Relaxed structures from a DFT study of the intrinsic stacking fault on (111) in a random zinc-blende InP0.5As0.5 alloy

They can include metastable forms and reference structures, such as a clean host or a free molecule. Learned potentials proposed many of the starting structures, and made any amorphous part.

The alloy (36 As, 72 In and 36 P atoms), relaxed in r2SCAN:
144
Lattice="12.7432 -7.3573 0 0 14.7146 0 2.1239 1.2262 20.8283" pbc="T T T"
In 8.438 -2.408 0.436
In 12.76 -2.38 0.401
In 10.604 1.225 0.403
In 4.256 4.916 0.426
In 8.555 4.853 0.406
In 2.068 8.625 0.383
In 10.639 8.579 0.419
In 4.229 12.274 0.446
In 2.182 1.186 0.484
In 6.371 1.166 0.453
In 12.741 4.837 0.462
In 6.371 8.658 0.469
As 12.75 -2.45 3.034
P 8.443 -2.438 3.011
P 2.16 1.183 3.042
P 6.356 1.182 3.028
As 10.603 1.231 3.04
As 8.504 4.888 3.037
P 12.77 4.904 3.041
As 2.123 8.609 3.022
P 6.369 8.63 3.024
As 10.621 8.572 3.046
P 4.256 12.295 3.026
As 4.243 4.891 3.054
In 12.813 -4.944 3.876
In 10.554 -1.269 3.884
In 6.362 -1.225 3.92
In 4.263 2.385 3.89
In 8.419 2.41 3.932
In 12.742 2.502 3.949
In 10.672 6.09 3.933
In 6.375 6.204 3.87
In 4.281 9.864 3.851
In 8.458 9.854 3.861
In 2.137 13.474 3.898
In 2.123 6.152 3.988
As 12.773 -4.931 6.518
P 6.372 -1.201 6.511
As 10.605 -1.216 6.521
As 4.269 2.432 6.533
P 8.488 2.443 6.504
P 12.74 2.475 6.519
As 6.374 6.126 6.511
P 10.642 6.087 6.504
As 4.217 9.829 6.49
As 8.488 9.82 6.502
P 2.119 13.48 6.481
P 2.12 6.153 6.563
In 10.616 1.293 7.33
In 8.539 4.868 7.344
In 12.765 4.908 7.341
In 4.244 12.322 7.332
In 8.443 -2.429 7.427
In 12.774 -2.442 7.399
In 2.148 1.154 7.42
In 6.432 1.213 7.425
In 4.214 4.92 7.427
In 10.616 8.514 7.354
In 2.071 8.587 7.401
In 6.35 8.593 7.405
P 12.764 -2.458 9.965
P 8.49 -2.447 9.998
P 2.162 1.245 9.993
P 6.377 1.239 10.005
As 10.617 1.221 9.975
P 4.226 4.881 10.005
As 8.475 4.884 9.992
As 12.762 4.923 9.984
P 2.12 8.559 9.98
As 6.338 8.58 10.041
As 10.621 8.591 9.999
As 4.263 12.283 9.971
In 12.806 -4.882 10.802
In 10.635 -1.283 10.785
In 6.418 -1.184 10.833
In 12.79 2.431 10.844
In 2.117 6.119 10.798
In 4.261 2.446 10.858
In 8.466 2.422 10.915
In 6.312 6.089 10.895
In 10.606 6.119 10.921
In 4.173 9.808 10.888
In 8.481 9.857 10.89
In 2.148 13.556 10.864
As 12.739 -4.914 13.439
As 10.606 -1.228 13.422
P 4.275 2.463 13.446
As 2.153 6.117 13.432
As 6.373 -1.208 13.46
P 8.479 2.487 13.484
As 12.754 2.481 13.478
P 6.378 6.107 13.463
P 10.574 6.112 13.482
P 4.254 9.808 13.459
P 8.469 9.779 13.456
As 2.142 13.492 13.493
In 10.553 -3.706 14.301
In 12.752 -0.005 14.323
In 8.5 0.067 14.326
In 2.171 3.64 14.339
In 6.362 3.679 14.327
In 8.474 7.344 14.295
In 12.679 7.312 14.303
In 4.302 7.378 14.275
In 6.373 11.004 14.29
In 4.259 0.07 14.376
In 10.577 3.696 14.356
In 2.188 11.013 14.395
As 10.604 -3.692 16.93
P 4.256 0.024 16.946
P 2.151 3.654 16.905
P 6.371 3.66 16.9
P 10.615 3.686 16.932
As 4.255 7.347 16.908
P 8.484 7.313 16.871
As 12.739 7.332 16.93
As 6.347 11.048 16.93
As 8.477 0.036 16.961
As 12.747 0.022 16.952
P 2.134 11.056 16.963
In 4.261 4.849 17.737
In 8.483 4.885 17.726
In 12.798 -2.486 17.765
In 2.157 1.238 17.761
In 6.322 1.265 17.837
In 10.607 1.285 17.847
In 12.74 4.852 17.805
In 10.555 8.53 17.766
In 2.147 8.64 17.82
In 6.426 8.55 17.762
In 4.202 12.315 17.828
In 8.484 -2.436 17.862
P 8.468 -2.412 20.43
As 12.73 -2.422 20.397
As 2.16 1.189 20.397
P 6.384 1.21 20.412
P 10.615 1.24 20.414
As 4.252 4.88 20.372
As 8.507 4.868 20.367
P 12.773 4.869 20.379
P 2.105 8.625 20.382
As 6.372 8.621 20.389
As 10.599 8.576 20.394
P 4.248 12.288 20.404

The alloy (36 As, 72 In and 36 P atoms), relaxed in r2SCAN:
144
Lattice="12.7432 -7.3573 0 0 14.7146 0 -2.1239 1.2262 20.8283" pbc="T T T"
In 10.636 -6.137 0.418
In 4.223 -2.44 0.439
In 8.438 -2.408 0.445
In 10.601 1.223 0.396
In 4.254 4.916 0.421
In 8.555 4.851 0.408
In 0.01 4.974 0.394
In 2.067 8.628 0.386
In 2.172 1.182 0.483
In 6.371 1.166 0.457
In 6.368 8.662 0.47
In -0.005 12.197 0.469
P 4.251 -2.421 3.018
P 8.45 -2.439 3.022
P 2.152 1.174 3.041
P 6.362 1.179 3.034
As 10.603 1.226 3.031
As -0.002 4.902 3.027
As 4.244 4.892 3.046
As 8.514 4.889 3.04
As 2.124 8.615 3.025
P 6.374 8.637 3.026
As 10.625 8.573 3.044
P 0.028 12.265 3.051
In 8.468 -4.864 3.872
In 10.56 -1.264 3.898
In 6.355 -1.237 3.915
In 0.069 2.414 3.883
In 4.256 2.381 3.868
In 8.43 2.411 3.935
In 10.677 6.099 3.946
In 6.38 6.207 3.853
In -0.012 9.857 3.944
In 4.284 9.87 3.857
In 2.144 13.47 3.916
In 2.112 6.149 3.966
As 8.502 -4.902 6.514
P 6.359 -1.22 6.501
As 10.617 -1.208 6.541
As 0.03 2.432 6.528
As 4.253 2.428 6.505
P 8.508 2.444 6.508
P 2.102 6.148 6.536
As 6.376 6.128 6.489
P 10.651 6.104 6.519
P -0.02 9.828 6.511
As 4.218 9.836 6.498
P 2.13 13.477 6.504
In 8.538 4.878 7.333
In 0.026 12.255 7.335
In 4.245 -2.4 7.395
In 8.445 -2.424 7.408
In 2.143 1.159 7.433
In 6.425 1.208 7.354
In 10.623 1.29 7.39
In 0.037 4.912 7.435
In 4.202 4.924 7.362
In 10.634 8.525 7.404
In 2.059 8.581 7.359
In 6.351 8.589 7.397
P 10.652 -6.105 9.983
P 8.501 -2.452 9.972
P 4.254 -2.439 9.975
P 2.119 1.228 10.01
As 6.38 1.205 9.992
P 10.627 1.214 9.973
P -0.012 4.881 10.01
As 4.211 4.891 10.006
As 8.513 4.916 9.979
As 2.087 8.579 10.008
As 6.372 8.603 10.03
As 0.021 12.271 9.973
In 8.561 -4.873 10.813
In 6.383 -1.288 10.821
In 2.177 -1.194 10.83
In 10.613 -1.233 10.775
In 8.551 2.429 10.848
In 10.644 6.199 10.846
In 0.009 2.445 10.86
In 4.215 2.416 10.899
In 2.059 6.101 10.912
In 6.356 6.117 10.913
In -0.065 9.803 10.899
In 4.22 9.867 10.879
As 6.354 -1.231 13.448
As 10.648 -1.239 13.416
P 0.025 2.464 13.447
P 4.213 9.782 13.448
As 8.494 9.802 13.447
As 2.126 -1.212 13.458
P 4.231 2.485 13.473
As 8.507 2.48 13.48
P 2.127 6.113 13.475
P 6.326 6.111 13.476
As 10.638 6.135 13.48
P 0.009 9.807 13.466
In 10.668 -3.712 14.339
In 8.51 -0.006 14.325
In 4.245 0.07 14.33
In 2.116 3.678 14.322
In 4.228 7.348 14.294
In 8.433 7.309 14.297
In 0.048 7.377 14.281
In 2.125 11.004 14.298
In 6.3 11.001 14.304
In 0.011 0.069 14.371
In 6.328 3.695 14.352
In 10.685 3.658 14.391
P 10.651 -3.702 16.904
P 0.013 0.024 16.942
P 2.128 3.66 16.897
P 6.371 3.685 16.929
As 0.01 7.347 16.912
P 4.242 7.314 16.87
As 8.494 7.331 16.926
As 2.104 11.05 16.936
As 6.359 11.018 16.933
As 4.23 0.038 16.964
As 8.506 0.022 16.953
P 10.633 3.699 16.96
In 0.018 4.847 17.738
In 4.239 4.885 17.725
In 10.655 -6.12 17.754
In 8.552 -2.486 17.762
In 2.075 1.267 17.839
In 6.362 1.284 17.844
In 10.647 1.285 17.822
In 8.496 4.852 17.804
In 6.312 8.527 17.77
In 2.183 8.551 17.762
In -0.045 12.316 17.828
In 4.241 -2.435 17.865
P 4.219 -2.409 20.433
As 8.475 -2.423 20.394
P 2.132 1.213 20.414
P 6.364 1.238 20.412
P 10.599 1.268 20.383
As 0 4.878 20.373
As 4.258 4.866 20.367
P 8.525 4.869 20.379
As 10.649 8.544 20.391
As 2.122 8.623 20.389
As 6.347 8.574 20.398
P -0.007 12.289 20.404

The alloy (36 As, 72 In and 36 P atoms), relaxed in r2SCAN:
144
Lattice="12.7432 -7.3573 0 0 14.7146 0 0 -2.4524 20.8279" pbc="T T T"
In 10.637 -6.14 0.426
In 4.222 -2.444 0.44
In 8.437 -2.412 0.442
In 6.371 1.163 0.45
In 10.604 1.221 0.397
In 4.259 4.914 0.423
In 8.558 4.854 0.41
In 0.012 4.971 0.389
In 2.069 8.626 0.393
In 2.176 1.179 0.488
In 12.74 4.838 0.464
In 6.366 8.658 0.469
P 4.247 -2.422 3.019
P 8.445 -2.441 3.018
P 2.152 1.174 3.048
P 6.355 1.182 3.024
As 10.606 1.234 3.031
As 0 4.899 3.019
As 4.249 4.893 3.048
As 8.513 4.897 3.043
As 2.128 8.622 3.034
P 6.369 8.635 3.024
P 0.029 12.27 3.045
As 10.624 -6.146 3.055
In 8.461 -4.868 3.87
In 10.56 -1.263 3.876
In 2.14 -1.248 3.921
In 6.35 -1.232 3.903
In 0.069 2.413 3.889
In 4.255 2.383 3.876
In 8.421 2.414 3.921
In 12.736 2.514 3.947
In 6.379 6.211 3.868
In 4.293 9.874 3.872
In 2.113 6.149 3.955
In 10.681 6.091 3.96
As 8.491 -4.905 6.511
P 2.126 -1.248 6.51
P 6.35 -1.211 6.486
As 10.617 -1.209 6.512
As 0.032 2.431 6.534
As 4.253 2.426 6.515
P 8.491 2.445 6.49
P 12.731 2.492 6.515
P 2.103 6.148 6.523
As 6.376 6.133 6.507
P 10.656 6.086 6.536
As 4.235 9.847 6.518
In 10.615 1.296 7.331
In 8.535 4.864 7.344
In 2.066 8.581 7.333
In 10.624 -6.196 7.383
In 4.25 -2.381 7.413
In 8.438 -2.415 7.37
In 2.146 1.143 7.435
In 6.426 1.204 7.365
In 0.034 4.922 7.419
In 4.196 4.924 7.37
In 6.358 8.586 7.444
In 0.034 12.263 7.399
P 10.635 -6.149 9.954
As 8.48 -2.465 10.005
P 4.241 -2.42 9.997
P 2.113 1.184 10.01
As 6.357 1.205 10.007
As 10.633 1.253 9.977
P 0.01 4.879 9.993
As 4.211 4.899 10.016
As 8.507 4.914 9.992
As 2.13 8.59 9.972
P 6.373 8.584 10.009
P 0.043 12.298 9.979
In 8.516 -4.972 10.801
In 12.739 -4.93 10.778
In 10.667 -1.244 10.829
In 10.685 6.153 10.813
In 0.021 9.887 10.846
In 4.289 9.857 10.803
In 6.331 -1.255 10.93
In 2.135 -1.233 10.886
In 4.19 2.412 10.891
In 8.486 2.446 10.927
In 2.059 6.123 10.907
In 6.356 6.169 10.881
As 8.485 -4.91 13.434
As 0.029 2.434 13.418
P 6.344 6.096 13.449
As 10.617 6.119 13.447
As 4.247 9.829 13.438
P 2.149 -1.218 13.465
P 6.352 -1.192 13.494
As 10.63 -1.197 13.467
P 4.254 2.43 13.461
P 8.45 2.436 13.487
P 2.134 6.127 13.471
As 0.018 9.816 13.48
In 10.635 -3.682 14.319
In 6.371 -3.616 14.323
In 0.045 -0.035 14.345
In 4.237 0.004 14.333
In 10.558 3.631 14.305
In 2.176 3.694 14.275
In 6.348 3.666 14.299
In 4.254 7.33 14.284
In 8.427 7.324 14.301
In 8.456 0.017 14.354
In 0.063 7.338 14.387
In 2.136 11.099 14.377
As 10.629 -3.653 16.949
P 0.028 -0.02 16.909
P 4.25 -0.013 16.905
P 8.495 0.01 16.931
P 6.362 3.639 16.874
As 2.132 3.669 16.908
As 10.616 3.656 16.932
As 8.48 7.345 16.93
As 4.227 7.376 16.926
P 2.134 11.061 16.946
As 6.353 -3.64 16.959
P 0.01 7.381 16.957
In 2.14 1.172 17.743
In 6.364 1.21 17.727
In 10.673 -6.162 17.763
In 4.199 -2.411 17.837
In 8.485 -2.393 17.842
In 10.619 1.176 17.806
In 4.302 4.877 17.759
In 8.433 4.854 17.769
In 0.028 4.966 17.82
In 2.078 8.637 17.825
In 0.035 12.276 17.758
In 6.362 8.603 17.864
As 10.599 -6.107 20.395
P 4.257 -2.471 20.412
P 8.49 -2.444 20.41
P 12.727 -2.413 20.382
As 2.129 1.195 20.377
As 6.387 1.186 20.368
P 10.649 1.188 20.38
As 4.245 4.941 20.387
As 8.473 4.896 20.397
P 2.118 8.605 20.401
P 6.342 8.623 20.432
As 0.032 12.222 20.394

The alloy (36 As, 72 In and 36 P atoms), relaxed in r2SCAN:
144
Lattice="12.7432 -7.3573 0 0 14.7146 0 -2.1239 1.2262 20.8281" pbc="T T T"
In 10.638 -6.137 0.428
In 8.438 -2.406 0.445
In 10.604 1.221 0.395
In 4.257 4.915 0.425
In 8.562 4.852 0.4
In 0.017 4.974 0.396
In 2.073 8.621 0.39
In 4.223 12.273 0.438
In 2.174 1.182 0.489
In 6.369 1.164 0.456
In 6.377 8.661 0.469
In -0.003 12.19 0.463
P 4.24 -2.422 3.016
P 8.441 -2.428 3.022
P 2.146 1.176 3.048
P 6.348 1.181 3.033
As 10.599 1.23 3.03
As 0.005 4.909 3.028
As 8.518 4.892 3.031
As 2.13 8.609 3.031
P 6.38 8.639 3.025
P 0.023 12.254 3.045
As 4.246 4.895 3.052
As 10.62 8.574 3.056
In 6.388 6.206 3.847
In 8.466 -4.849 3.871
In 10.562 -1.263 3.883
In 6.338 -1.235 3.91
In 0.065 2.422 3.879
In 4.248 2.387 3.875
In 8.417 2.415 3.914
In 10.682 6.094 3.943
In -0.006 9.848 3.939
In 4.291 9.869 3.85
In 2.128 13.466 3.906
In 2.12 6.147 3.981
As 8.489 -4.887 6.508
P 6.336 -1.219 6.49
As 10.621 -1.202 6.515
As 0.032 2.437 6.516
As 4.239 2.43 6.509
P 8.501 2.442 6.475
P 2.116 6.143 6.549
As 6.388 6.131 6.475
P 10.66 6.094 6.51
P -0.01 9.812 6.501
As 4.236 9.834 6.483
P 2.113 13.475 6.486
In 8.43 0.025 7.323
In 6.417 3.646 7.337
In 10.616 3.65 7.312
In 8.56 7.326 7.349
In 2.066 11.059 7.333
In 10.638 -3.677 7.415
In 6.357 -3.623 7.415
In 4.218 -0.055 7.386
In 2.133 3.728 7.446
In 4.226 7.349 7.367
In 0.041 7.401 7.402
In 0.016 14.662 7.386
P 6.37 -3.652 9.985
P 10.651 -3.688 9.984
P 0.017 0.033 9.962
P 4.216 0.008 9.964
As 8.48 -0.022 9.958
P 2.099 3.672 10.024
As 6.345 3.662 9.979
As 10.645 3.667 9.957
P 0.021 7.337 9.986
As 4.233 7.354 10.007
As 8.524 7.375 9.989
As 2.121 11.046 9.978
In 8.506 -4.828 10.809
In 10.661 -1.258 10.787
In 2.107 -1.169 10.816
In 6.301 -1.229 10.816
In 10.7 6.152 10.844
In -0.005 2.446 10.858
In 4.191 2.426 10.869
In 8.499 2.45 10.864
In 2.087 6.094 10.893
In 6.382 6.125 10.904
In 0.011 9.746 10.891
In 4.291 9.84 10.873
As 10.655 -1.242 13.432
P 4.23 9.777 13.449
As 8.48 9.808 13.45
As 2.115 -1.203 13.454
As 6.339 -1.216 13.45
P 0.018 2.458 13.452
P 4.226 2.489 13.456
As 8.504 2.484 13.497
P 2.135 6.112 13.467
P 6.329 6.111 13.475
As 10.649 6.125 13.483
P 0.028 9.791 13.465
In 10.661 -3.715 14.343
In 8.507 -0.007 14.322
In 4.232 0.082 14.332
In 2.112 3.677 14.315
In 4.234 7.346 14.297
In 8.439 7.308 14.287
In 0.06 7.369 14.291
In 2.137 11.006 14.285
In 6.298 11.015 14.313
In 0.008 0.068 14.386
In 10.699 3.648 14.385
In 6.32 3.696 14.353
P 10.645 -3.703 16.909
P 2.126 3.662 16.891
P 6.365 3.688 16.929
As 0.013 7.345 16.921
P 4.242 7.314 16.872
As 8.495 7.331 16.917
As 6.356 11.027 16.94
As 2.106 11.051 16.927
P 0.007 0.025 16.954
As 4.222 0.043 16.965
As 8.503 0.022 16.952
P 10.635 3.695 16.955
In 0.016 4.844 17.739
In 4.234 4.886 17.728
In 10.65 -6.12 17.763
In 8.551 -2.484 17.77
In 2.07 1.272 17.842
In 6.359 1.286 17.843
In 10.646 1.282 17.822
In 8.496 4.85 17.793
In 6.315 8.53 17.763
In 2.186 8.554 17.763
In -0.044 12.312 17.826
In 4.237 -2.43 17.867
P 4.221 -2.409 20.434
As 8.479 -2.424 20.402
P 2.131 1.211 20.415
P 6.365 1.238 20.411
P 10.604 1.266 20.382
As 0.006 4.874 20.374
As 4.261 4.865 20.369
P 8.529 4.864 20.369
As 10.65 8.542 20.399
As 2.13 8.62 20.391
As 6.355 8.575 20.391
P -0.003 12.281 20.402

The alloy (36 As, 72 In and 36 P atoms), relaxed in r2SCAN:
144
Lattice="12.7432 -7.3573 0 0 14.7146 0 0 -2.4524 20.8277" pbc="T T T"
In 10.637 -6.134 0.428
In 4.222 -2.441 0.435
In 8.434 -2.403 0.443
In 10.603 1.223 0.396
In 4.258 4.916 0.428
In 8.561 4.857 0.402
In 0.012 4.975 0.401
In 2.071 8.626 0.391
In 2.174 1.187 0.488
In 6.366 1.166 0.454
In 12.739 4.836 0.464
In 6.373 8.662 0.467
P 4.244 -2.426 3.013
P 8.438 -2.431 3.02
P 2.148 1.177 3.047
P 6.349 1.179 3.03
As 10.601 1.229 3.029
As 0.003 4.903 3.032
As 8.521 4.888 3.035
As 2.132 8.61 3.032
P 6.38 8.633 3.024
P 0.027 12.253 3.046
As 10.622 -6.145 3.056
As 4.25 4.887 3.055
In 6.389 6.201 3.848
In 8.466 -4.852 3.866
In 10.557 -1.263 3.879
In 2.134 -1.247 3.899
In 6.338 -1.234 3.91
In 0.065 2.416 3.888
In 4.251 2.379 3.885
In 8.418 2.41 3.915
In 12.737 2.491 3.943
In 10.685 6.09 3.947
In 4.295 9.868 3.854
In 2.122 6.145 3.969
As 8.486 -4.883 6.501
P 2.121 -1.233 6.476
P 6.335 -1.209 6.492
As 10.61 -1.193 6.51
As 0.032 2.433 6.527
As 4.245 2.419 6.522
P 8.497 2.438 6.477
P 12.728 2.46 6.505
P 2.119 6.145 6.534
As 6.388 6.127 6.475
P 10.66 6.091 6.514
As 4.24 9.841 6.489
In 8.423 0.028 7.344
In 6.421 3.643 7.349
In 10.604 3.647 7.325
In 8.559 7.33 7.339
In 2.064 11.071 7.32
In 10.633 -3.667 7.403
In 6.363 -3.606 7.415
In 0.024 -0.067 7.389
In 4.218 -0.066 7.417
In 2.142 3.732 7.434
In 4.227 7.349 7.358
In 0.04 7.396 7.381
P 10.645 -3.671 9.969
P 6.38 -3.623 9.985
P 0.034 0.006 9.964
P 4.217 -0.016 10.005
As 8.473 -0.025 9.985
P 2.114 3.679 10.008
As 6.352 3.655 9.992
As 10.625 3.657 9.972
P 0.021 7.327 9.959
As 4.234 7.355 9.997
As 8.522 7.384 9.978
As 2.118 11.066 9.961
In 12.739 -4.916 10.776
In 8.505 -4.819 10.796
In 10.667 -1.246 10.8
In 10.691 6.155 10.831
In 0.022 9.735 10.84
In 4.293 9.857 10.814
In 2.11 -1.183 10.897
In 6.309 -1.225 10.902
In 4.193 2.414 10.865
In 8.488 2.435 10.921
In 2.083 6.102 10.885
In 6.384 6.127 10.893
As 8.475 -4.882 13.435
As 0.026 2.433 13.424
P 4.257 2.431 13.448
P 2.14 -1.208 13.479
P 6.346 -1.182 13.479
As 10.632 -1.196 13.45
P 8.451 2.432 13.487
P 2.14 6.12 13.46
P 6.348 6.091 13.463
As 10.618 6.115 13.467
As 0.02 9.788 13.48
As 4.251 9.831 13.452
In 10.634 -3.675 14.322
In 6.365 -3.598 14.332
In 4.235 0.01 14.332
In 8.457 0.012 14.348
In 10.564 3.618 14.302
In 2.179 3.689 14.27
In 6.351 3.66 14.303
In 4.254 7.327 14.285
In 8.428 7.339 14.29
In 0.04 -0.03 14.363
In 0.067 7.318 14.393
In 2.13 11.097 14.366
P 0.026 -0.021 16.924
P 4.25 -0.013 16.904
P 8.494 0.005 16.925
P 6.363 3.633 16.876
As 10.62 3.649 16.929
As 2.136 3.666 16.905
As 4.227 7.37 16.927
As 8.481 7.35 16.922
P 2.129 11.057 16.939
As 10.629 -3.652 16.952
As 6.349 -3.637 16.965
P 0.012 7.369 16.96
In 2.141 1.172 17.745
In 6.364 1.205 17.73
In 10.67 -6.159 17.77
In 4.192 -2.411 17.836
In 8.484 -2.393 17.844
In 10.62 1.169 17.801
In 4.304 4.873 17.763
In 8.437 4.856 17.758
In 0.031 4.957 17.825
In 2.077 8.633 17.823
In 0.034 12.273 17.764
In 6.361 8.603 17.86
As 10.598 -6.098 20.401
P 4.252 -2.465 20.411
P 8.487 -2.437 20.412
P 12.727 -2.411 20.385
As 2.128 1.202 20.378
As 6.387 1.19 20.37
P 10.651 1.189 20.375
As 4.249 4.943 20.391
As 8.476 4.901 20.389
P 2.118 8.606 20.399
P 6.343 8.628 20.429
As 0.031 12.224 20.4

The alloy (36 As, 72 In and 36 P atoms), relaxed in r2SCAN:
144
Lattice="12.7432 -7.3573 0 0 14.7146 0 2.1239 1.2262 20.8283" pbc="T T T"
In 8.434 -2.406 0.444
In 12.757 -2.384 0.397
In 10.601 1.219 0.395
In 4.255 4.914 0.425
In 8.558 4.852 0.398
In 2.069 8.623 0.392
In 10.634 8.578 0.432
In 4.221 12.274 0.435
In 2.174 1.185 0.487
In 6.365 1.163 0.455
In 12.738 4.834 0.466
In 6.371 8.659 0.467
As 12.752 -2.45 3.031
P 8.441 -2.43 3.021
P 2.15 1.181 3.047
P 6.354 1.178 3.031
As 10.602 1.229 3.03
As 8.521 4.891 3.03
P 12.77 4.9 3.047
As 2.132 8.613 3.033
P 6.382 8.634 3.024
P 4.244 12.295 3.014
As 4.253 4.895 3.052
As 10.623 8.574 3.059
In 4.297 9.872 3.847
In 12.809 -4.938 3.887
In 10.561 -1.265 3.88
In 6.342 -1.236 3.915
In 4.257 2.386 3.873
In 8.42 2.414 3.914
In 12.736 2.494 3.941
In 10.682 6.093 3.945
In 6.393 6.204 3.854
In 8.466 9.863 3.868
In 2.131 13.471 3.902
In 2.126 6.149 3.975
As 12.766 -4.928 6.526
P 6.338 -1.221 6.498
As 10.608 -1.203 6.51
As 4.25 2.425 6.505
P 8.497 2.444 6.475
P 12.725 2.463 6.503
P 2.122 6.146 6.54
As 6.393 6.128 6.484
P 10.653 6.092 6.511
As 4.244 9.838 6.48
As 8.482 9.824 6.504
P 2.111 13.478 6.481
In 8.425 0.034 7.333
In 10.603 3.655 7.326
In 2.072 11.059 7.318
In 10.622 -3.675 7.415
In 4.217 -0.059 7.387
In 12.778 0.042 7.372
In 6.42 3.643 7.356
In 2.14 3.722 7.415
In 8.562 7.33 7.359
In 12.754 7.288 7.398
In 4.232 7.354 7.364
In 6.363 11.091 7.429
P 12.755 -0.023 9.947
P 10.628 -3.683 9.984
P 4.214 0.002 9.965
As 8.474 -0.006 9.971
P 2.111 3.661 9.986
As 6.35 3.656 10.003
As 10.625 3.67 9.974
As 4.244 7.363 10.003
As 8.531 7.382 10.003
P 12.753 7.36 9.976
As 2.133 11.046 9.959
P 6.38 11.063 10.003
In 12.737 -4.913 10.781
In 6.3 -1.224 10.827
In 10.658 -1.247 10.778
In 12.761 2.388 10.835
In 2.081 6.09 10.819
In 2.117 13.53 10.831
In 4.187 2.416 10.872
In 8.494 2.45 10.931
In 6.389 6.127 10.907
In 10.684 6.146 10.897
In 4.293 9.85 10.882
In 8.502 9.88 10.864
As 12.728 -4.924 13.43
As 10.609 -1.217 13.422
P 8.47 9.785 13.442
As 6.354 -1.208 13.462
P 4.258 2.456 13.462
P 8.487 2.497 13.499
As 12.753 2.471 13.476
As 2.147 6.113 13.455
P 6.397 6.118 13.478
P 10.589 6.114 13.469
P 4.283 9.814 13.459
As 2.138 13.489 13.473
In 10.552 -3.701 14.291
In 12.75 -0.006 14.346
In 8.493 0.069 14.312
In 2.155 3.633 14.346
In 6.357 3.681 14.318
In 12.685 7.309 14.309
In 4.31 7.381 14.267
In 8.495 7.353 14.295
In 6.387 11.011 14.308
In 4.245 0.064 14.388
In 10.589 3.702 14.36
In 2.198 11.009 14.371
As 10.606 -3.687 16.923
P 2.146 3.652 16.912
P 6.371 3.663 16.894
P 10.621 3.691 16.934
As 4.261 7.349 16.903
P 8.496 7.318 16.871
As 12.745 7.333 16.934
P 2.139 11.053 16.945
As 6.357 11.05 16.943
P 4.252 0.022 16.955
As 8.474 0.038 16.951
As 12.749 0.024 16.969
In 4.261 4.85 17.733
In 8.484 4.887 17.723
In 12.796 -2.486 17.772
In 2.157 1.239 17.771
In 6.321 1.268 17.833
In 10.602 1.287 17.844
In 12.749 4.85 17.801
In 6.432 8.549 17.762
In 10.563 8.537 17.766
In 2.156 8.643 17.82
In 4.2 12.31 17.827
In 8.491 -2.43 17.866
P 8.466 -2.41 20.433
As 12.722 -2.424 20.404
As 2.152 1.186 20.406
P 6.376 1.211 20.409
P 10.608 1.238 20.411
As 4.25 4.877 20.37
As 8.506 4.864 20.366
P 12.775 4.864 20.375
P 2.107 8.623 20.382
As 6.372 8.618 20.39
As 10.599 8.577 20.393
P 4.24 12.281 20.403
